Relaxed structures: amorphous Hf57Al26Ba17 oxynitride with 29% N

A learned potential made each cell by melting and quenching, and DFT then relaxed it at 0 K.

A cell of the glass, with its volume free (Al11Ba7Hf22N17O42), relaxed in r2SCAN+rVV10:
99
Lattice="11.1834 0 0 0 11.1834 0 0 0 11.1834" pbc="T T T"
O 2.128 4.114 0.118
Al 5.929 5.083 0.08
Hf 0.777 0.2 0.345
Hf 0.181 3.403 0.414
O 7.36 4.129 0.532
N 9.898 4.885 0.615
N 2.175 9.882 0.641
Hf 9.485 9.208 0.729
Al 6.204 9.562 0.987
Al 10.654 6.56 1.113
O 5.032 10.897 1.091
Hf 2.775 5.688 1.359
O 4.517 2.292 1.46
N 7.825 10.216 1.535
N 4.907 5.452 1.631
O 10.736 10.545 1.827
O 0.618 2.017 2.033
O 0.968 6.34 2.096
N 9.679 7.768 2.119
Hf 8.446 4.495 2.223
Al 4.595 0.777 2.413
O 8.848 2.46 2.507
O 5.813 8.803 2.552
Hf 4.675 3.703 2.789
Hf 10.185 0.935 2.938
N 2.433 4.125 2.904
O 7.538 6.179 2.963
Hf 5.669 6.903 3.048
O 6.644 3.572 3.095
O 3.069 0.551 3.211
Ba 1.625 9.271 3.176
O 6.126 0.894 3.324
O 3.441 6.899 3.268
N 10.038 5.069 3.563
Hf 7.204 10.183 3.584
Al 7.477 2.077 3.664
Hf 2.001 2.178 3.786
Hf 0.934 5.161 3.906
Hf 9.302 7.121 4.001
O 8.495 0.469 4.122
N 0.27 0.852 4.454
O 4.017 2.935 4.534
N 8.018 8.633 4.777
N 5.577 6.916 5.097
N 10.713 8.309 5.095
O 8.033 2.906 5.157
N 0.617 3.537 5.16
Hf 3.537 6.726 5.275
O 5.782 10.165 5.31
Hf 9.616 4.06 5.391
O 1.461 6.379 5.445
O 2.424 1.664 6.038
O 8.964 5.792 5.969
O 3.017 8.47 5.994
Hf 6.45 8.503 6.104
Al 9.353 9.004 6.143
Hf 0.436 1.688 6.249
Hf 3.716 3.273 6.552
Hf 0.995 8.266 6.575
O 3.752 5.271 6.673
Ba 7.236 1.12 6.779
O 1.299 10.241 6.983
Ba 3.732 10.806 7.01
O 10.077 3.017 7.143
O 7.973 9.821 7.075
O 5.432 2.781 7.165
Ba 6.957 5.064 7.523
O 10.642 0.717 7.779
N 10.212 8.889 7.849
Ba 0.608 5.032 7.971
O 6.216 7.915 8.039
O 2.697 3.19 8.334
Al 0.119 10.363 8.271
O 1.425 7.467 8.395
Al 8.697 9.993 8.708
Ba 4.014 6.761 8.943
O 9.439 5.971 9.028
O 8.374 0.509 9.12
Hf 9.793 2.11 9.112
O 3.156 9.492 9.242
Al 9.833 7.648 9.346
O 8.337 3.44 9.375
O 0.157 3.297 9.635
O 4.632 1.121 9.704
Al 6.834 7.925 9.765
N 8.442 8.764 10.014
Hf 3.454 2.793 10.092
N 0.083 10.272 10.054
O 4.816 4.217 10.212
N 6.909 6.168 10.201
Al 8.519 5.038 10.326
Hf 1.501 8.52 10.348
O 5.623 8.931 10.659
Hf 3.723 10.709 10.685
O 2.337 1.214 10.804
N 10.898 7.657 10.865
O 10.268 1.666 11.141
O 2.709 7.018 11.071
Ba 7.002 1.592 11.162

A cell of the glass, with its volume free (Al10Ba7Hf24N18O43), relaxed in r2SCAN+rVV10:
102
Lattice="11.3532 0 0 0 11.3532 0 0 0 11.3532" pbc="T T T"
O 6.041 4.271 0.06
O 5.857 7.216 0.057
Hf 9.449 1.443 0.206
O 0.654 4.887 0.205
N 7.451 1.915 0.259
Hf 10.245 6.746 0.338
N 1.986 10.333 0.275
O 2.4 2.186 0.514
O 11.263 8.527 0.485
O 9.411 10.824 0.692
O 8.913 5.15 0.866
Hf 6.918 5.838 1.028
Al 1.591 3.685 1.09
O 6.15 10.842 1.5
O 3.02 4.63 1.618
O 4.888 2.567 1.698
O 9.633 2.41 1.968
Ba 3.81 0.374 2.124
Hf 1.229 9.165 2.09
N 2.303 7.551 2.222
Hf 10.041 4.371 2.441
O 7.429 7.242 2.392
O 10.879 6.334 2.463
O 6.004 5.011 2.649
Ba 8.542 9.496 2.612
N 0.682 3.825 2.673
Ba 7.208 2.225 2.938
Hf 4.297 3.961 3.001
Hf 1.7 5.836 3.063
Ba 4.712 8.075 3.243
O 11.079 9.085 3.446
O 2.348 10.137 3.471
O 2.766 2.586 3.737
N 8.587 4.682 3.849
Al 7.78 6.357 3.858
Al 0.963 2.695 4.042
O 3.683 5.605 4.131
O 0.812 0.962 4.561
O 8.892 7.469 4.636
Hf 10.842 7.559 4.689
O 6.364 6.803 4.807
Al 1.931 10.959 4.944
N 5.24 3.149 4.953
N 0.979 6.151 4.984
N 11.006 3.261 5.323
O 3.603 0.192 5.393
Hf 5.402 5.252 5.499
Hf 3.577 2.214 5.607
Hf 10.313 1.26 5.699
Hf 8.909 4.034 5.74
O 4.901 9.137 5.74
O 9.536 10.693 5.831
N 8.396 2.027 6.002
O 2.378 3.614 6.372
O 1.282 10.215 6.357
Hf 0.67 4.747 6.506
Al 4.798 10.677 6.542
O 10.931 8.128 6.57
Ba 7.331 8.443 6.587
N 7.093 4.575 6.688
O 6.456 0.021 6.823
Ba 2.754 7.867 6.768
O 9.993 5.276 6.96
Hf 6.288 2.634 7.063
N 4.648 5.725 7.246
Hf 10.879 9.935 7.313
N 4.26 2.064 7.525
Hf 8.319 0.342 7.721
N 10.546 0.869 7.664
O 2.035 5.735 7.872
Hf 3.608 4.195 8.09
O 4.017 10.563 8.142
O 8.933 9.746 8.206
Al 6.351 5.466 8.285
O 7.389 1.928 8.572
N 0.409 3.949 8.592
O 6.535 7.21 8.717
Al 3.782 0.834 8.823
N 5.576 3.799 8.925
Hf 9.902 4.864 8.942
Hf 0.1 2.04 9.051
O 2.032 1.124 9.283
O 7.926 5.125 9.38
O 11.232 9.746 9.392
O 8.593 0.244 9.841
Hf 1.394 5.725 9.808
N 10.796 6.4 9.773
O 9.572 2.946 9.943
O 1.998 7.736 9.928
Hf 7.324 3.309 10.068
O 3.045 4.3 10.069
O 6.878 9.668 10.18
Al 7.043 7.887 10.254
Hf 9.307 9.707 10.301
Ba 4.194 8.993 10.359
N 4.715 1.064 10.456
Al 1.022 9.083 10.558
O 0.065 1.29 10.95
Hf 6.541 0.195 11.045
Al 1.739 0.715 11.026
Hf 4.395 3.056 11.108
N 8.663 7.877 11.096

A cell of the glass, with its volume free (Al11Ba6Hf23N17O43), relaxed in r2SCAN+rVV10:
100
Lattice="11.2307 0 0 0 11.2307 0 0 0 11.2307" pbc="T T T"
N 1.77 4.403 0.412
Hf 0.792 0.898 0.844
Ba 4.904 0.974 0.847
Hf 0.549 6.113 0.791
O 7.661 0.92 0.918
Ba 7.855 3.67 0.898
Hf 3.713 4.747 0.899
O 10.388 7.688 0.96
Hf 4.977 8.16 1.123
O 7.133 8.26 1.098
O 9.144 9.974 1.279
N 3.979 9.811 1.413
N 3.601 6.677 1.54
O 10.197 1.382 1.645
O 5.191 3.519 1.624
O 0.935 10.301 1.824
Hf 10.578 9.092 2.427
O 1.776 1.638 2.476
Hf 8.644 0.445 2.624
O 9.086 4.776 2.676
Al 7.473 8.625 2.779
Hf 2.519 9.636 2.839
O 0.983 6.084 2.886
O 3.196 4.473 3.019
Al 2.734 6.191 3.075
O 5.795 8.168 3.156
Ba 0.174 3.521 3.309
O 6.292 5.336 3.366
O 7.99 1.992 3.643
N 8.989 7.884 3.638
O 0.948 8.508 3.641
O 7.442 10.216 3.569
Hf 4.92 3.777 3.706
O 4.5 1.853 3.805
O 10.071 10.574 3.805
Al 2.772 1.377 3.898
Hf 8.33 5.726 4.146
Al 5.475 6.763 4.085
O 3.693 6.973 4.331
N 2.787 10.845 4.328
O 10.364 5.55 5.008
Hf 0.143 7.289 4.995
O 1.975 2.415 5.16
Hf 8.816 9.531 5.227
Ba 5.287 10.753 5.2
O 6.644 6.77 5.392
Hf 8.31 2.074 5.605
N 8.055 4.243 5.623
N 4.328 4.577 5.678
Ba 0.565 0.052 6.007
N 8.497 0.098 6.135
O 1.624 6.857 6.232
N 10.412 8.552 6.206
Hf 3.627 6.46 6.441
N 10.194 2.52 6.477
Hf 3.17 3.086 6.609
O 4.103 1.422 6.73
Hf 9.938 4.545 6.708
O 4.76 8.139 6.765
O 6.754 2.248 6.896
Al 6.445 7.572 6.931
N 7.766 8.804 7.061
Hf 6.853 4.315 7.295
O 8.849 6.239 7.381
Al 9.318 7.926 7.568
O 5.945 11.047 7.797
Al 5.396 1.559 7.972
Hf 7.851 10.684 8.039
O 6.15 6.195 8.09
O 5.098 3.509 8.186
N 3.053 6.019 8.328
N 11.209 5.106 8.396
O 10.216 11.2 8.354
Hf 9.703 2.04 8.511
N 8.503 3.913 8.496
Hf 1.194 6.917 8.542
O 1.151 8.942 8.51
O 1.827 0.245 8.56
N 2.476 3.211 8.683
Ba 3.901 9.606 8.908
Al 3.846 4.506 9.003
Al 0.463 10.472 9.105
O 8.081 1.185 9.327
O 9.846 7.621 9.265
Al 2.778 1.489 9.351
Hf 9.34 5.58 9.394
O 4.504 1.14 9.472
Hf 0.82 3.785 9.92
Al 5.959 6.418 9.852
N 8.256 9.82 9.936
N 10.816 2.2 10.174
O 4.855 5.073 10.403
O 7.667 6.375 10.442
O 5.217 7.895 10.357
O 1.32 6.98 10.489
Hf 9.114 0.178 10.832
O 11.145 10.725 10.768
O 2.376 1.447 11.042
Hf 8.699 8.256 11.044
O 10.366 5.03 11.067

A cell of the glass, with its volume free (Al10Ba7Hf24N18O43), relaxed in r2SCAN+rVV10:
102
Lattice="11.3176 0 0 0 11.3176 0 0 0 11.3176" pbc="T T T"
Hf 2.789 0.321 0.07
Ba 5.5 6.334 0.094
N 6.073 9.421 0.107
O 9.363 10.063 0.271
Hf 10.264 7.218 0.602
O 8.944 3.049 0.732
Hf 0.039 10.196 0.697
N 8.22 7.319 0.868
O 3.309 7.616 1.024
O 3.348 2.811 1.19
Hf 4.419 9.47 1.301
O 11.097 5.718 1.441
Ba 8.431 0.581 1.549
O 6.159 3.926 1.503
O 2.023 10.175 1.564
N 4.168 0.188 1.779
Hf 5.281 1.96 1.921
O 10.846 8.588 2.081
N 10.956 0.065 2.38
O 0.674 3.01 2.52
Al 2.5 2.972 2.861
Ba 9.55 4.425 2.912
Ba 1.52 6.999 3.075
O 6.581 1.507 3.445
Ba 7.522 8.285 3.391
N 4.332 9.086 3.363
Hf 2.9 10.762 3.446
O 4.376 2.788 3.622
O 2.179 1.35 3.67
Hf 0.05 1.453 3.694
O 2.62 4.557 3.712
Ba 5.302 5.284 3.748
Hf 10.653 9.771 3.808
O 9.433 2.059 3.963
N 8.681 10.416 4.024
O 1.48 9.438 4.276
O 10.468 7.908 4.608
Hf 8.039 0.805 4.76
O 8.696 5.769 5.088
O 5.875 7.381 5.139
O 0.032 11.284 5.184
Hf 4.139 8.513 5.323
Hf 5.258 2.238 5.378
O 3.323 6.442 5.519
O 3.391 10.689 5.503
Hf 2.483 4.487 5.727
O 6.11 0.433 5.79
N 6.508 3.728 5.826
O 0.566 4.403 5.807
Al 9.587 7.138 5.859
O 3.346 2.663 6.166
Al 8.09 4.554 6.198
Hf 1.464 10.219 6.302
O 8.403 8.281 6.512
O 8.608 0.907 6.65
O 2.493 8.51 6.774
O 9.433 3.603 6.919
Hf 6.644 7.452 7.098
Al 5.717 10.698 7.121
Al 10.833 4.684 7.194
O 10.535 6.472 7.21
N 5.232 8.946 7.152
O 5.196 5.926 7.564
O 1.638 0.519 7.68
O 7.763 5.58 7.652
Hf 3.343 6.894 7.736
O 2.68 4.926 7.763
N 11.313 9.785 7.793
Hf 9.278 10.555 7.801
Al 9.009 2.13 7.927
O 5.192 2.435 7.888
Hf 3.359 1.486 8.016
Hf 6.085 4.228 8.324
O 7.127 10.786 8.403
N 4.592 11.299 8.47
O 0.148 4.222 8.748
N 10.046 0.865 8.763
Hf 10.95 7.977 8.837
Al 0.366 0.085 8.912
O 1.518 6.876 8.95
N 7.574 2.688 8.976
Al 1.574 5.097 9.14
N 6.93 7.76 9.233
O 9.252 9.09 9.176
Hf 6.266 1.143 9.303
Al 8.136 6.327 9.293
Hf 5.143 9.249 9.431
N 4.026 7.559 9.502
O 9.764 6.58 9.889
O 3.062 1.954 9.954
O 4.98 4.018 10.077
O 7.24 5.068 10.061
N 3.466 9.903 10.65
N 0.872 0.243 10.682
O 2.233 4.618 10.652
Hf 2.429 8.119 10.651
Al 3.499 3.453 10.828
N 0.347 8.41 10.767
Hf 7.926 8.815 10.838
Ba 0.001 2.964 11.153
Hf 7.254 3.375 11.165
N 6.218 1.552 11.311

A cell of the glass, with its volume free (Al11Ba7Hf22N17O42), relaxed in r2SCAN+rVV10:
99
Lattice="11.2327 0 0 0 11.2327 0 0 0 11.2327" pbc="T T T"
O 2.551 7.875 0.143
O 3.265 0.052 0.25
O 2.002 4.943 0.237
N 6.181 5.101 0.55
O 8.085 8.903 0.516
Al 9.279 7.594 0.565
N 6.753 0.299 0.763
Al 0.97 8.281 0.939
O 0.797 10.04 0.934
Hf 6.262 7.302 1.087
O 5.137 9.189 1.106
O 8.953 3.823 1.156
Hf 8.011 1.997 1.264
Hf 2.829 6.232 1.47
Al 2.006 11.126 1.51
Hf 4.948 11.122 1.662
Ba 11.074 4.803 1.773
O 9.7 1.04 2.049
O 4.692 6.628 2.117
O 9.397 6.84 2.138
O 1.454 1.409 2.22
Hf 5.457 4.322 2.322
N 1.311 7.116 2.333
O 4.299 1.737 2.38
O 3.364 4.425 2.609
N 6.84 2.623 2.816
O 6.951 7.885 2.893
O 2.92 10.474 2.889
Ba 8.285 10.09 2.967
Hf 2.763 2.652 3.404
Hf 10.98 1.372 3.522
O 5.73 11.015 3.512
Al 5.624 1.556 3.803
O 0.697 3.233 3.777
N 6.596 5.149 3.754
Hf 8.299 6.661 3.847
Ba 4.643 8.39 4.217
O 9.372 4.907 4.343
Hf 7.771 3.362 4.529
Al 2.231 10.855 4.484
O 4.503 2.796 4.582
O 9.166 8.258 4.591
O 0.373 10.787 4.571
N 9.504 2.186 4.688
Ba 0.541 7.667 4.735
O 2.283 1.324 4.951
O 6.581 1.652 5.359
Al 5.91 5.528 5.413
Hf 10.997 4.136 5.505
O 2.905 9.722 5.596
N 1.223 5.377 5.931
O 7.343 6.547 5.882
N 4.309 6.06 6.033
O 6.626 4.082 6.262
Al 9.657 1.619 6.408
Al 0.029 10.363 6.399
Hf 5.155 2.464 6.586
Al 2.867 5.067 6.611
O 9.753 11.173 6.719
Ba 8.105 9.107 6.835
N 0.008 2.538 6.91
O 3.296 3.347 6.862
N 5.373 8.708 6.901
O 11.026 8.761 6.966
Hf 1.916 1.725 7.145
O 9.799 4.835 7.071
O 4.001 0.888 7.335
Hf 3.935 9.945 7.417
O 1.297 11.077 7.378
O 8.5 2.406 7.485
Hf 7.928 5.413 7.518
Hf 4.65 7.019 7.846
O 2.974 5.449 8.448
O 8.37 7.176 8.43
O 5.831 2.358 8.538
Hf 10.245 3.445 8.628
Ba 0.62 7.03 8.621
N 3.196 8.423 8.587
N 6.118 5.616 8.686
Hf 7.751 1.618 9.163
N 2 1.927 9.198
O 8.005 10.85 9.251
O 8.633 4.519 9.376
O 0.356 4.504 9.506
N 4.936 10.611 9.513
Al 7.114 6.887 9.613
Hf 3.864 1.246 9.729
Ba 11.071 10.965 9.725
O 9.701 1.858 9.79
Hf 2.317 4.006 9.757
Hf 5.681 3.971 10.016
N 5.827 7.99 10.245
Hf 3.98 8.971 10.386
N 4.013 3.09 10.581
Hf 6.773 10.049 10.578
N 7.206 2.807 10.749
Al 8.033 4.581 11.128
O 8.126 6.455 11.058
O 10.844 7.846 11.095

A cell of the glass, with its volume free (Al10Ba7Hf24N18O43), relaxed in r2SCAN+rVV10:
102
Lattice="11.2673 0 0 0 11.2673 0 0 0 11.2673" pbc="T T T"
O 1.314 5.25 0.216
O 3.144 10.586 0.167
Hf 9.012 3.673 0.302
Hf 10.913 6.369 0.365
O 5.537 10.68 0.5
O 7.243 4.154 0.744
N 3.762 4.313 0.651
O 8.795 7.257 0.673
Al 8.742 0.203 0.809
Hf 4.649 6.021 1.126
O 9.137 1.872 1.282
N 10.104 10.372 1.275
O 1.592 2.975 1.526
O 2.099 8.928 1.509
Ba 5.486 2.078 1.621
N 10.306 4.595 1.695
Hf 4.231 9.498 1.682
Ba 1.153 0.288 1.836
Al 2.222 4.782 1.761
N 6.08 8.527 1.779
O 7.513 0.131 2.124
Hf 7.399 6.909 2.097
N 11.054 7.365 2.219
O 2.914 6.341 2.442
Al 0.144 3.334 2.476
N 5.816 5.614 2.776
Hf 9.994 9.189 2.846
O 4.935 10.909 2.973
Hf 1.627 7.856 3.172
Hf 8.824 1.341 3.39
O 1.038 4.663 3.404
Hf 10.356 5.798 3.405
N 8.222 8.213 3.421
Hf 7.001 9.869 3.416
N 10.83 1.944 3.466
O 7.136 2.653 3.489
O 8.371 5.561 3.478
Al 6.979 4.477 3.677
O 3.473 8.837 3.759
O 0.509 9.621 3.796
N 8.856 10.672 4.255
O 2.333 0.118 4.703
N 0.412 6.94 4.782
Hf 4.129 10.637 4.788
Ba 4.669 6.66 5.028
O 6.018 9.624 5.23
O 10.214 4.439 5.288
Al 0.976 10.461 5.289
O 4.911 1.168 5.418
Hf 10.926 2.259 5.444
N 8.79 1.861 5.522
N 6.781 4.33 5.499
Hf 6.577 2.246 5.64
Hf 0.936 5.111 5.667
O 1.394 3.162 5.872
Ba 7.967 7.518 6.132
N 11.265 0.395 6.201
O 2.772 5.636 6.348
Hf 9.331 11.022 6.275
Al 0.09 7.803 6.4
O 1.382 9.053 6.418
Hf 8.505 3.952 6.64
O 10 8.96 6.642
O 3.795 10.005 6.801
Ba 2.789 1.653 7.335
O 5.733 7.806 7.415
N 0.321 6.254 7.529
Hf 5.756 9.885 7.477
O 7.621 10.656 7.453
N 7.161 2.6 7.572
O 8.665 5.648 7.642
Al 2.492 9.307 7.742
O 10.299 3.544 7.885
O 5.315 0.488 8.224
O 9.57 0.749 8.334
Hf 2.376 5.852 8.257
Al 10.23 5.312 8.452
O 4.318 5.633 8.696
O 2.896 7.861 8.729
Hf 7.486 1.052 8.884
O 2.014 4.043 8.87
Al 10.234 2.219 9.078
O 1.921 10.206 9.108
Hf 5.04 7.384 9.313
N 5.382 9.475 9.511
Ba 10.193 9.666 9.468
O 8.056 8.243 9.552
Ba 5.867 3.942 9.683
O 8.686 2.496 9.925
Hf 4.6 0.199 10.145
O 3.319 1.827 10.119
N 9.597 5.441 10.202
O 0.261 2.303 10.257
O 6.14 1.515 10.404
Al 8.148 6.676 10.361
O 0.513 7.897 10.576
O 8.048 10.843 10.572
Hf 2.03 3.243 10.692
Hf 2.253 8.848 10.674
N 6.289 6.638 10.816
Hf 6.81 9.224 11.001
O 3.869 7.729 11.237
